Relaxed structures from a DFT study of these cases:
- thiophene adsorbed on bare TiN(100)
- the reaction thiophene → C4H4S* (with its ring open) on bare TiN(100)
- the reaction thiophene → C4H3S* + H* (by C-H scission, with the H going to the surface's N) on bare TiN(100)
- the reaction thiophene → C4H3S* + H* (by C-H scission, on the surface's metal atoms) on bare TiN(100)

They can include metastable forms and reference structures, such as a clean host or a free molecule. Learned potentials proposed many of the starting structures, and made any amorphous part.

A slab (C4H4N52STi52), relaxed in r2SCAN+rVV10 with the first 52 atoms held:
113
Lattice="10.77 0 0 0 10.77 0 0 0 25" pbc="T T F"
N 0 0 6
Ti 2.071 0.414 6
N 4.142 0.828 6
Ti 6.214 1.243 6
N 8.285 1.657 6
Ti 10.356 2.071 6
N 1.657 2.485 6
Ti 3.728 2.9 6
N 5.799 3.314 6
Ti 7.87 3.728 6
N 9.942 4.142 6
Ti 1.243 4.557 6
N 3.314 4.971 6
Ti 5.385 5.385 6
N 7.456 5.799 6
Ti 9.527 6.214 6
N 0.828 6.628 6
Ti 2.9 7.042 6
N 4.971 7.456 6
Ti 7.042 7.87 6
N 9.113 8.285 6
Ti 0.414 8.699 6
N 2.485 9.113 6
Ti 4.557 9.527 6
N 6.628 9.942 6
Ti 8.699 10.356 6
Ti 0 0 8.112
N 2.071 0.414 8.112
Ti 4.142 0.828 8.112
N 6.214 1.243 8.112
Ti 8.285 1.657 8.112
N 10.356 2.071 8.112
Ti 1.657 2.485 8.112
N 3.728 2.9 8.112
Ti 5.799 3.314 8.112
N 7.87 3.728 8.112
Ti 9.942 4.142 8.112
N 1.243 4.557 8.112
Ti 3.314 4.971 8.112
N 5.385 5.385 8.112
Ti 7.456 5.799 8.112
N 9.527 6.214 8.112
Ti 0.828 6.628 8.112
N 2.9 7.042 8.112
Ti 4.971 7.456 8.112
N 7.042 7.87 8.112
Ti 9.113 8.285 8.112
N 0.414 8.699 8.112
Ti 2.485 9.113 8.112
N 4.557 9.527 8.112
Ti 6.628 9.942 8.112
N 8.699 10.356 8.112
N 10.765 0.003 10.245
Ti 2.066 0.417 10.227
N 4.147 0.833 10.242
Ti 6.237 1.263 10.241
Ti 10.327 2.082 10.238
N 1.652 2.486 10.243
Ti 3.736 2.903 10.228
N 5.8 3.314 10.248
Ti 7.875 3.729 10.21
N 9.939 4.142 10.243
Ti 1.23 4.552 10.226
N 3.318 4.971 10.241
Ti 5.416 5.376 10.24
Ti 9.505 6.192 10.238
N 0.824 6.625 10.244
Ti 2.904 7.04 10.226
N 4.976 7.454 10.245
Ti 7.049 7.853 10.228
N 9.112 8.284 10.246
Ti 0.41 8.696 10.228
N 2.485 9.113 10.24
Ti 4.561 9.531 10.226
N 6.629 9.942 10.246
Ti 8.693 10.373 10.228
N 8.285 1.659 10.253
N 7.458 5.797 10.254
Ti 10.767 0.001 12.24
Ti 4.136 0.829 12.233
Ti 1.661 2.487 12.236
N 7.856 3.725 12.191
Ti 3.307 4.968 12.231
Ti 0.833 6.629 12.236
Ti 4.975 7.454 12.239
Ti 9.113 8.277 12.239
Ti 2.486 9.113 12.235
Ti 6.629 9.95 12.238
Ti 5.8 3.314 12.312
Ti 9.955 4.147 12.328
N 2.071 0.413 12.39
N 6.204 1.222 12.362
Ti 8.287 1.666 12.439
N 10.37 2.062 12.369
N 3.729 2.9 12.396
N 1.245 4.558 12.39
N 5.369 5.4 12.36
Ti 7.461 5.791 12.439
N 9.537 6.229 12.371
N 2.901 7.044 12.389
N 7.044 7.867 12.397
N 0.416 8.699 12.389
N 4.556 9.527 12.389
N 8.699 10.36 12.397
C 8.15 2.395 14.584
C 7.615 5.065 14.583
S 9.096 3.973 14.747
C 6.758 2.813 14.839
C 6.492 4.144 14.838
H 5.998 2.067 15.048
H 5.503 4.541 15.047
H 8.525 1.675 15.318
H 7.684 5.874 15.317

A slab (C4H4N52STi52), relaxed in r2SCAN+rVV10 with the first 52 atoms held:
113
Lattice="10.77 0 0 0 10.77 0 0 0 25" pbc="T T F"
N 0 0 6
Ti 2.071 0.414 6
N 4.142 0.828 6
Ti 6.214 1.243 6
N 8.285 1.657 6
Ti 10.356 2.071 6
N 1.657 2.485 6
Ti 3.728 2.9 6
N 5.799 3.314 6
Ti 7.87 3.728 6
N 9.942 4.142 6
Ti 1.243 4.557 6
N 3.314 4.971 6
Ti 5.385 5.385 6
N 7.456 5.799 6
Ti 9.527 6.214 6
N 0.828 6.628 6
Ti 2.9 7.042 6
N 4.971 7.456 6
Ti 7.042 7.87 6
N 9.113 8.285 6
Ti 0.414 8.699 6
N 2.485 9.113 6
Ti 4.557 9.527 6
N 6.628 9.942 6
Ti 8.699 10.356 6
Ti 0 0 8.112
N 2.071 0.414 8.112
Ti 4.142 0.828 8.112
N 6.214 1.243 8.112
Ti 8.285 1.657 8.112
N 10.356 2.071 8.112
Ti 1.657 2.485 8.112
N 3.728 2.9 8.112
Ti 5.799 3.314 8.112
N 7.87 3.728 8.112
Ti 9.942 4.142 8.112
N 1.243 4.557 8.112
Ti 3.314 4.971 8.112
N 5.385 5.385 8.112
Ti 7.456 5.799 8.112
N 9.527 6.214 8.112
Ti 0.828 6.628 8.112
N 2.9 7.042 8.112
Ti 4.971 7.456 8.112
N 7.042 7.87 8.112
Ti 9.113 8.285 8.112
N 0.414 8.699 8.112
Ti 2.485 9.113 8.112
N 4.557 9.527 8.112
Ti 6.628 9.942 8.112
N 8.699 10.356 8.112
N 0.001 0 10.243
Ti 2.075 0.416 10.231
N 4.141 0.83 10.242
Ti 6.211 1.249 10.219
N 8.284 1.658 10.242
Ti 10.351 2.069 10.23
N 1.658 2.485 10.243
Ti 3.739 2.897 10.241
N 5.799 3.315 10.237
Ti 7.86 3.723 10.24
N 9.94 4.14 10.243
Ti 1.247 4.555 10.225
N 3.316 4.97 10.244
Ti 5.388 5.375 10.234
N 7.456 5.797 10.244
Ti 9.527 6.211 10.226
N 0.829 6.627 10.241
Ti 2.9 7.044 10.226
N 4.971 7.455 10.243
Ti 7.041 7.869 10.224
N 9.112 8.285 10.242
Ti 0.414 8.699 10.226
N 2.486 9.115 10.243
Ti 4.557 9.533 10.231
N 6.628 9.94 10.239
Ti 8.697 10.359 10.232
Ti -0.001 0.001 12.239
Ti 8.275 1.65 12.25
Ti 1.656 2.483 12.237
Ti 9.942 4.141 12.236
Ti 3.315 4.973 12.238
Ti 7.454 5.8 12.238
Ti 0.828 6.628 12.236
Ti 4.972 7.456 12.237
Ti 9.112 8.283 12.237
Ti 2.486 9.115 12.238
Ti 6.629 9.94 12.235
Ti 4.155 0.825 12.252
N 6.216 1.234 12.316
Ti 5.8 3.305 12.275
N 2.068 0.414 12.401
N 10.358 2.071 12.4
N 3.72 2.901 12.387
N 7.877 3.732 12.388
N 1.242 4.557 12.393
N 5.383 5.394 12.389
N 9.529 6.213 12.394
N 2.899 7.042 12.393
N 7.043 7.868 12.395
N 0.415 8.698 12.394
N 4.557 9.524 12.394
N 8.7 10.352 12.395
S 5.856 2.928 15.071
C 4.867 1.519 15.203
H 3.792 1.613 15.185
C 7.303 1.999 15.221
H 8.262 2.495 15.212
C 5.629 0.393 15.372
C 7.023 0.668 15.381
H 5.206 10.173 15.479
H 7.789 10.682 15.495

A slab (C4H4N52STi52), relaxed in r2SCAN+rVV10 with the first 52 atoms held:
113
Lattice="10.77 0 0 0 10.77 0 0 0 25" pbc="T T F"
N 0 0 6
Ti 2.071 0.414 6
N 4.142 0.828 6
Ti 6.214 1.243 6
N 8.285 1.657 6
Ti 10.356 2.071 6
N 1.657 2.485 6
Ti 3.728 2.9 6
N 5.799 3.314 6
Ti 7.87 3.728 6
N 9.942 4.142 6
Ti 1.243 4.557 6
N 3.314 4.971 6
Ti 5.385 5.385 6
N 7.456 5.799 6
Ti 9.527 6.214 6
N 0.828 6.628 6
Ti 2.9 7.042 6
N 4.971 7.456 6
Ti 7.042 7.87 6
N 9.113 8.285 6
Ti 0.414 8.699 6
N 2.485 9.113 6
Ti 4.557 9.527 6
N 6.628 9.942 6
Ti 8.699 10.356 6
Ti 0 0 8.112
N 2.071 0.414 8.112
Ti 4.142 0.828 8.112
N 6.214 1.243 8.112
Ti 8.285 1.657 8.112
N 10.356 2.071 8.112
Ti 1.657 2.485 8.112
N 3.728 2.9 8.112
Ti 5.799 3.314 8.112
N 7.87 3.728 8.112
Ti 9.942 4.142 8.112
N 1.243 4.557 8.112
Ti 3.314 4.971 8.112
N 5.385 5.385 8.112
Ti 7.456 5.799 8.112
N 9.527 6.214 8.112
Ti 0.828 6.628 8.112
N 2.9 7.042 8.112
Ti 4.971 7.456 8.112
N 7.042 7.87 8.112
Ti 9.113 8.285 8.112
N 0.414 8.699 8.112
Ti 2.485 9.113 8.112
N 4.557 9.527 8.112
Ti 6.628 9.942 8.112
N 8.699 10.356 8.112
Ti 2.073 0.413 10.226
N 4.143 0.828 10.242
Ti 6.215 1.24 10.231
N 8.284 1.656 10.244
Ti 10.354 2.068 10.226
N 1.656 2.485 10.241
Ti 3.729 2.9 10.227
N 5.8 3.314 10.244
Ti 7.868 3.733 10.23
N 9.939 4.144 10.243
Ti 1.239 4.557 10.226
N 3.313 4.972 10.242
Ti 5.388 5.387 10.233
N 7.457 5.799 10.243
Ti 9.521 6.223 10.241
N 0.827 6.628 10.244
Ti 2.9 7.042 10.224
N 4.97 7.456 10.239
Ti 7.048 7.871 10.218
N 9.115 8.285 10.237
Ti 0.404 8.698 10.232
N 2.485 9.112 10.243
Ti 4.562 9.527 10.231
N 6.629 9.943 10.242
Ti 8.697 10.344 10.24
N 10.769 10.768 10.244
Ti 4.144 0.828 12.238
Ti 8.284 1.657 12.237
Ti 1.656 2.485 12.236
Ti 5.801 3.315 12.239
Ti 9.939 4.142 12.236
Ti 3.312 4.973 12.237
Ti 0.83 6.63 12.237
Ti 4.969 7.456 12.236
Ti 2.485 9.112 12.236
Ti 0.002 10.768 12.239
Ti 7.447 5.811 12.253
N 7.034 7.869 12.314
Ti 9.104 8.283 12.275
Ti 6.625 9.93 12.25
N 2.071 0.415 12.393
N 6.212 1.245 12.4
N 10.356 2.072 12.394
N 3.726 2.899 12.393
N 7.871 3.726 12.401
N 1.242 4.555 12.393
N 5.38 5.384 12.395
N 9.532 6.207 12.385
N 2.897 7.041 12.395
N 0.424 8.701 12.387
N 4.553 9.527 12.395
N 8.699 10.364 12.388
S 8.741 8.184 15.071
H 8.332 5.77 15.154
C 7.827 6.724 15.184
C 7.321 9.154 15.223
H 7.403 10.231 15.228
H 5.745 6.21 15.45
C 6.492 6.986 15.352
C 6.203 8.377 15.373
H 5.209 8.787 15.491

A slab (C4H4N52STi52), relaxed in r2SCAN+rVV10 with the first 52 atoms held:
113
Lattice="10.77 0 0 0 10.77 0 0 0 25" pbc="T T F"
N 0 0 6
Ti 2.071 0.414 6
N 4.142 0.828 6
Ti 6.214 1.243 6
N 8.285 1.657 6
Ti 10.356 2.071 6
N 1.657 2.485 6
Ti 3.728 2.9 6
N 5.799 3.314 6
Ti 7.87 3.728 6
N 9.942 4.142 6
Ti 1.243 4.557 6
N 3.314 4.971 6
Ti 5.385 5.385 6
N 7.456 5.799 6
Ti 9.527 6.214 6
N 0.828 6.628 6
Ti 2.9 7.042 6
N 4.971 7.456 6
Ti 7.042 7.87 6
N 9.113 8.285 6
Ti 0.414 8.699 6
N 2.485 9.113 6
Ti 4.557 9.527 6
N 6.628 9.942 6
Ti 8.699 10.356 6
Ti 0 0 8.112
N 2.071 0.414 8.112
Ti 4.142 0.828 8.112
N 6.214 1.243 8.112
Ti 8.285 1.657 8.112
N 10.356 2.071 8.112
Ti 1.657 2.485 8.112
N 3.728 2.9 8.112
Ti 5.799 3.314 8.112
N 7.87 3.728 8.112
Ti 9.942 4.142 8.112
N 1.243 4.557 8.112
Ti 3.314 4.971 8.112
N 5.385 5.385 8.112
Ti 7.456 5.799 8.112
N 9.527 6.214 8.112
Ti 0.828 6.628 8.112
N 2.9 7.042 8.112
Ti 4.971 7.456 8.112
N 7.042 7.87 8.112
Ti 9.113 8.285 8.112
N 0.414 8.699 8.112
Ti 2.485 9.113 8.112
N 4.557 9.527 8.112
Ti 6.628 9.942 8.112
N 8.699 10.356 8.112
N 0 0.001 10.242
Ti 2.071 0.419 10.23
N 4.142 0.828 10.239
Ti 6.212 1.247 10.234
N 8.284 1.658 10.243
Ti 10.357 2.073 10.23
N 1.656 2.486 10.241
Ti 3.728 2.907 10.219
N 5.799 3.315 10.243
Ti 7.864 3.726 10.231
N 9.942 4.142 10.244
Ti 1.254 4.556 10.24
N 3.314 4.972 10.238
Ti 5.375 5.377 10.241
N 7.455 5.797 10.243
Ti 9.53 6.212 10.225
N 0.83 6.627 10.244
Ti 2.902 7.032 10.233
N 4.97 7.454 10.244
Ti 7.041 7.868 10.226
N 9.113 8.284 10.241
Ti 0.415 8.7 10.226
N 2.486 9.112 10.243
Ti 4.556 9.527 10.224
N 6.627 9.942 10.242
Ti 8.698 10.357 10.227
Ti 0 0.002 12.238
Ti 4.141 0.827 12.236
Ti 8.284 1.659 12.239
Ti 1.666 2.482 12.245
Ti 9.942 4.142 12.238
Ti 7.458 5.798 12.235
Ti 0.83 6.63 12.239
Ti 4.969 7.458 12.238
Ti 9.113 8.285 12.236
Ti 2.486 9.114 12.236
Ti 6.627 9.941 12.237
N 3.728 2.891 12.315
Ti 5.786 3.305 12.259
Ti 3.314 4.962 12.276
N 2.071 0.412 12.395
N 6.215 1.236 12.393
N 10.353 2.07 12.399
N 7.873 3.729 12.402
N 1.235 4.556 12.394
N 5.392 5.392 12.381
N 9.527 6.214 12.393
N 2.897 7.051 12.388
N 7.043 7.87 12.394
N 0.413 8.699 12.393
N 4.557 9.525 12.395
N 8.699 10.355 12.394
H 5.926 4.266 15.12
S 3.498 4.601 15.073
C 4.989 3.732 15.156
C 4.77 2.391 15.336
H 1.499 3.203 15.277
C 2.577 3.154 15.256
H 5.571 1.668 15.424
C 3.39 2.06 15.39
H 3.012 1.054 15.516

A slab (C4H4N52STi52), relaxed in r2SCAN+rVV10 with the first 52 atoms held:
113
Lattice="10.77 0 0 0 10.77 0 0 0 25" pbc="T T F"
N 0 0 6
Ti 2.071 0.414 6
N 4.142 0.828 6
Ti 6.214 1.243 6
N 8.285 1.657 6
Ti 10.356 2.071 6
N 1.657 2.485 6
Ti 3.728 2.9 6
N 5.799 3.314 6
Ti 7.87 3.728 6
N 9.942 4.142 6
Ti 1.243 4.557 6
N 3.314 4.971 6
Ti 5.385 5.385 6
N 7.456 5.799 6
Ti 9.527 6.214 6
N 0.828 6.628 6
Ti 2.9 7.042 6
N 4.971 7.456 6
Ti 7.042 7.87 6
N 9.113 8.285 6
Ti 0.414 8.699 6
N 2.485 9.113 6
Ti 4.557 9.527 6
N 6.628 9.942 6
Ti 8.699 10.356 6
Ti 0 0 8.112
N 2.071 0.414 8.112
Ti 4.142 0.828 8.112
N 6.214 1.243 8.112
Ti 8.285 1.657 8.112
N 10.356 2.071 8.112
Ti 1.657 2.485 8.112
N 3.728 2.9 8.112
Ti 5.799 3.314 8.112
N 7.87 3.728 8.112
Ti 9.942 4.142 8.112
N 1.243 4.557 8.112
Ti 3.314 4.971 8.112
N 5.385 5.385 8.112
Ti 7.456 5.799 8.112
N 9.527 6.214 8.112
Ti 0.828 6.628 8.112
N 2.9 7.042 8.112
Ti 4.971 7.456 8.112
N 7.042 7.87 8.112
Ti 9.113 8.285 8.112
N 0.414 8.699 8.112
Ti 2.485 9.113 8.112
N 4.557 9.527 8.112
Ti 6.628 9.942 8.112
N 8.699 10.356 8.112
N 0.002 -0.001 10.243
Ti 2.073 0.409 10.23
N 4.141 0.829 10.243
Ti 6.212 1.242 10.227
N 8.285 1.658 10.241
Ti 10.357 2.075 10.225
N 1.657 2.487 10.244
Ti 3.726 2.903 10.23
N 5.797 3.314 10.243
Ti 7.868 3.729 10.226
N 9.942 4.145 10.244
Ti 1.244 4.569 10.241
N 3.312 4.97 10.242
Ti 5.379 5.385 10.231
N 7.457 5.8 10.243
Ti 9.537 6.216 10.233
N 0.827 6.629 10.237
Ti 2.892 7.041 10.219
N 4.971 7.456 10.239
Ti 7.042 7.87 10.224
N 9.115 8.285 10.244
Ti 0.421 8.689 10.241
N 2.485 9.113 10.243
Ti 4.553 9.526 10.233
N 6.627 9.941 10.242
Ti 8.701 10.356 10.226
Ti 0.002 0.001 12.235
Ti 4.14 0.828 12.239
Ti 8.285 1.657 12.236
Ti 1.657 2.486 12.237
Ti 5.797 3.315 12.238
Ti 9.94 4.145 12.238
Ti 7.456 5.801 12.236
Ti 4.973 7.456 12.235
Ti 9.11 8.283 12.238
Ti 6.628 9.941 12.236
Ti 3.316 4.983 12.25
Ti 0.837 6.63 12.277
N 2.908 7.044 12.316
Ti 2.495 9.102 12.254
N 2.071 0.417 12.401
N 6.214 1.244 12.393
N 10.355 2.071 12.393
N 3.729 2.898 12.401
N 7.87 3.728 12.393
N 1.241 4.549 12.389
N 5.388 5.386 12.395
N 9.517 6.212 12.387
N 7.045 7.872 12.395
N 0.409 8.707 12.385
N 4.561 9.529 12.395
N 8.699 10.358 12.392
S 1.185 6.725 15.066
H 2.512 4.671 15.209
C 2.6 5.747 15.213
C 2.107 8.18 15.201
H 1.607 9.137 15.188
C 3.721 6.516 15.381
C 3.439 7.908 15.373
H 4.713 6.099 15.495
H 4.19 8.679 15.484

A slab (C4H4N52STi52), relaxed in r2SCAN+rVV10 with the first 52 atoms held:
113
Lattice="10.77 0 0 0 10.77 0 0 0 25" pbc="T T F"
N 0 0 6
Ti 2.071 0.414 6
N 4.142 0.828 6
Ti 6.214 1.243 6
N 8.285 1.657 6
Ti 10.356 2.071 6
N 1.657 2.485 6
Ti 3.728 2.9 6
N 5.799 3.314 6
Ti 7.87 3.728 6
N 9.942 4.142 6
Ti 1.243 4.557 6
N 3.314 4.971 6
Ti 5.385 5.385 6
N 7.456 5.799 6
Ti 9.527 6.214 6
N 0.828 6.628 6
Ti 2.9 7.042 6
N 4.971 7.456 6
Ti 7.042 7.87 6
N 9.113 8.285 6
Ti 0.414 8.699 6
N 2.485 9.113 6
Ti 4.557 9.527 6
N 6.628 9.942 6
Ti 8.699 10.356 6
Ti 0 0 8.112
N 2.071 0.414 8.112
Ti 4.142 0.828 8.112
N 6.214 1.243 8.112
Ti 8.285 1.657 8.112
N 10.356 2.071 8.112
Ti 1.657 2.485 8.112
N 3.728 2.9 8.112
Ti 5.799 3.314 8.112
N 7.87 3.728 8.112
Ti 9.942 4.142 8.112
N 1.243 4.557 8.112
Ti 3.314 4.971 8.112
N 5.385 5.385 8.112
Ti 7.456 5.799 8.112
N 9.527 6.214 8.112
Ti 0.828 6.628 8.112
N 2.9 7.042 8.112
Ti 4.971 7.456 8.112
N 7.042 7.87 8.112
Ti 9.113 8.285 8.112
N 0.414 8.699 8.112
Ti 2.485 9.113 8.112
N 4.557 9.527 8.112
Ti 6.628 9.942 8.112
N 8.699 10.356 8.112
N 10.768 0 10.238
Ti 2.064 0.413 10.219
N 4.143 0.828 10.239
Ti 6.214 1.242 10.225
N 8.287 1.657 10.244
Ti 10.362 2.062 10.241
N 1.657 2.485 10.242
Ti 3.725 2.898 10.233
N 5.799 3.313 10.242
Ti 7.873 3.728 10.226
N 9.944 4.141 10.243
Ti 1.244 4.551 10.23
N 3.313 4.971 10.243
Ti 5.384 5.384 10.227
N 7.457 5.8 10.241
Ti 9.529 6.217 10.225
N 0.829 6.629 10.244
Ti 2.898 7.045 10.231
N 4.969 7.456 10.243
Ti 7.04 7.871 10.226
N 9.114 8.286 10.244
Ti 0.416 8.71 10.24
N 2.484 9.112 10.242
Ti 4.551 9.527 10.231
N 6.628 9.942 10.243
Ti 8.708 10.358 10.232
Ti 4.144 0.829 12.235
Ti 8.283 1.656 12.238
Ti 5.8 3.313 12.237
Ti 9.943 4.144 12.236
Ti 3.312 4.97 12.239
Ti 7.456 5.799 12.236
Ti 0.829 6.628 12.237
Ti 4.969 7.457 12.238
Ti 9.11 8.286 12.238
Ti 2.488 9.125 12.25
Ti 6.628 9.943 12.237
Ti 0.008 0.002 12.276
N 2.079 0.416 12.316
Ti 1.665 2.475 12.251
N 6.216 1.244 12.395
N 10.351 2.078 12.387
N 3.733 2.9 12.395
N 7.871 3.729 12.393
N 1.242 4.559 12.4
N 5.386 5.385 12.393
N 9.527 6.213 12.393
N 2.901 7.039 12.4
N 7.042 7.87 12.393
N 0.413 8.691 12.388
N 4.56 9.528 12.395
N 8.689 10.354 12.388
S 0.373 0.089 15.074
C 1.299 1.54 15.208
H 0.801 2.498 15.191
H 1.694 8.8 15.211
C 1.785 9.876 15.221
C 2.63 1.266 15.376
C 2.908 10.642 15.383
H 3.384 2.035 15.483
H 3.899 10.223 15.496
